Relaxed surfaces of Sr3Si2 (P43212)

Miller indices refer to the conventional cell with roughly a = 6.1 Å, c = 16.4 Å. A slab's termination, or an adsorbate's site, needn't be the most stable one. Unless it was free, the lattice is the bulk crystal's, which may come from another functional.

A (102) slab (24 Si and 36 Sr atoms), relaxed in r2SCAN:
60
Lattice="6.0453 0 0 0 20.146 0 0 0 28.6942" pbc="T T F"
Sr 2.901 4.988 7.77
Sr 4.731 19.866 7.772
Sr 1.64 17.283 7.904
Sr 0.785 12.342 8.047
Sr 0.968 8.783 8.335
Si 5.777 5.881 8.44
Si 3.87 10.904 8.547
Sr 3.585 14.164 9.21
Si 1.948 0.094 9.402
Si 3.431 2.061 9.358
Sr 0.439 2.947 9.59
Si 4.999 17.004 9.566
Si 0.502 14.997 9.851
Si 1.184 6.322 10.32
Sr 4.027 8.135 10.332
Si 2.486 11.121 10.598
Sr 4.158 4.81 11.197
Sr 2.156 17.603 11.249
Sr 5.09 19.969 11.151
Sr 5.504 11.879 11.35
Sr 2.539 1.556 12.543
Sr 5.141 16.039 12.641
Sr 1.065 8.619 12.679
Sr 1.982 13.672 12.712
Si 5.608 2.378 13.222
Sr 1.051 5.334 13.398
Si 4.044 7.171 13.481
Sr 3.516 10.472 14.013
Si 3.496 18.673 14.057
Si 2.078 16.66 14.304
Si 5.1 13.345 14.39
Si 0.473 11.332 14.637
Sr 0.494 19.533 14.681
Si 1.021 2.688 15.213
Sr 4.073 4.526 15.296
Si 2.586 7.481 15.473
Sr 4.087 1.24 16.015
Sr 5.005 16.333 15.982
Sr 2.118 13.966 16.053
Sr 5.561 8.303 16.151
Sr 2.482 18.126 17.344
Sr 5.178 12.402 17.445
Sr 1.135 5.049 17.498
Sr 2.067 10.036 17.543
Si 5.508 18.884 18.096
Sr 1.005 1.724 18.362
Si 4.207 3.537 18.374
Si 3.524 15.008 18.844
Sr 3.461 6.912 19.105
Si 1.977 13.002 19.128
Si 0.408 7.798 19.336
Si 4.97 9.765 19.292
Sr 0.562 15.841 19.484
Si 0.848 19.101 20.147
Si 2.754 3.979 20.254
Sr 3.991 1.076 20.359
Sr 3.807 17.663 20.647
Sr 4.663 12.722 20.79
Sr 5.923 4.871 20.924
Sr 1.708 10.139 20.922

A (001) slab (8 Si and 12 Sr atoms), relaxed in r2SCAN:
20
Lattice="6.0453 0 0 0 6.0453 0 0 0 31.0746" pbc="T T F"
Sr 5.221 3.828 7.852
Si 2.276 3.932 8.841
Sr 1.454 0.909 9.319
Si 3.883 2.646 10.298
Sr 4.039 5.623 11.309
Sr 0.847 3.482 11.693
Si 0.97 0.497 12.788
Sr 3.995 2.042 13.572
Si 5.585 5.141 14.245
Sr 2.535 5.143 15.316
Sr 0.487 2.12 15.759
Si 3.483 2.118 16.829
Sr 5.073 5.064 17.502
Si 2.053 3.52 18.287
Sr 2.176 0.46 19.382
Sr 5.029 2.6 19.766
Si 5.185 5.668 20.776
Sr 1.568 3.931 21.755
Si 0.746 0.909 22.233
Sr 3.847 0.805 23.222

A (103) slab (24 Si and 36 Sr atoms), relaxed in r2SCAN:
60
Lattice="6.0453 0 0 0 24.2608 0 0 0 27.1018" pbc="T T F"
Sr 1.464 23.934 7.701
Sr 4.542 2.179 8.098
Sr 3.621 14.839 8.055
Sr 5.361 11.096 8.216
Sr 3.175 20.457 8.21
Si 2.446 12.032 8.751
Si 0.217 21.347 8.986
Sr 2.548 8.266 9.087
Si 4.727 23.307 9.126
Si 2.745 17.391 9.377
Sr 5.746 18.216 9.742
Si 1.798 2.26 9.78
Si 5.522 8.384 9.99
Si 3.33 4.147 10.156
Sr 0.384 5.156 10.22
Sr 0.919 14.615 10.618
Si 3.82 12.863 10.754
Sr 2.045 23.523 10.989
Sr 0.855 11.124 11.143
Sr 5.051 1.618 11.449
Si 0.971 8.129 11.921
Sr 2.07 19.353 11.901
Sr 5.077 21.707 11.925
Sr 3.924 6.514 12.177
Sr 3.553 16.099 12.2
Sr 3.872 9.927 12.417
Si 2.547 12.922 12.963
Sr 2.431 2.988 13.065
Si 0.466 16.688 13.21
Si 5.149 18.747 13.311
Si 2.127 21.986 13.79
Si 3.488 24.044 13.892
Sr 5.454 13.484 14.037
Si 5.569 3.55 14.139
Sr 0.85 6.545 14.685
Sr 0.531 0.373 14.902
Sr 0.901 9.958 14.924
Si 3.994 8.343 15.181
Sr 2.054 19.026 15.177
Sr 5.093 21.38 15.2
Sr 2.028 14.854 15.653
Sr 3.878 5.348 15.959
Sr 5.067 17.21 16.113
Si 0.797 3.609 16.348
Sr 3.941 1.857 16.484
Sr 3.406 11.316 16.882
Si 0.308 12.324 16.946
Si 2.499 8.088 17.111
Si 4.821 14.212 17.322
Sr 2.723 22.517 17.36
Si 5.767 23.342 17.725
Sr 5.57 8.206 18.015
Si 1.704 17.426 17.976
Si 3.239 19.386 18.116
Si 5.469 4.44 18.351
Sr 2.338 5.376 18.886
Sr 0.153 20.276 18.892
Sr 0.598 1.632 19.047
Sr 1.52 14.293 19.003
Sr 4.487 16.799 19.401

A (100) slab (16 Si and 24 Sr atoms), relaxed in r2SCAN:
40
Lattice="6.0453 0 0 0 16.1146 0 0 0 26.4978" pbc="T T F"
Sr 0.627 9.515 7.556
Sr 3.96 12.078 7.745
Sr 5.083 5.991 8.139
Si 3.645 8.85 8.077
Si 3.776 15.133 8.542
Sr 5.415 1.611 9.091
Si 2.151 7.248 9.124
Sr 0.813 14.065 9.084
Si 2.51 0.662 9.774
Sr 2.132 3.942 9.835
Sr 5.102 8.105 10.818
Sr 2.497 10.349 10.756
Si 5.534 11.368 10.798
Si 5.163 4.713 11.159
Sr 3.874 14.185 11.423
Sr 2.133 6.29 12.226
Si 0.886 12.823 12.157
Sr 0.961 0.104 12.624
Sr 3.628 2.193 12.623
Si 0.547 3.355 12.668
Si 3.57 8.731 13.83
Sr 0.605 9.893 13.875
Sr 3.984 11.982 13.874
Sr 5.156 5.795 14.272
Si 3.909 15.377 14.341
Sr 0.851 14.015 15.075
Si 2.141 7.373 15.338
Si 2.511 0.718 15.7
Sr 5.52 1.737 15.742
Sr 2.079 3.981 15.68
Sr 5.155 8.144 16.663
Si 5.532 11.424 16.724
Si 5.174 4.838 17.374
Sr 2.393 10.475 17.406
Sr 3.836 14.135 17.413
Si 0.753 13.068 17.956
Si 0.622 3.236 18.42
Sr 2.061 6.095 18.359
Sr 0.937 0.008 18.753
Sr 3.649 2.571 18.941
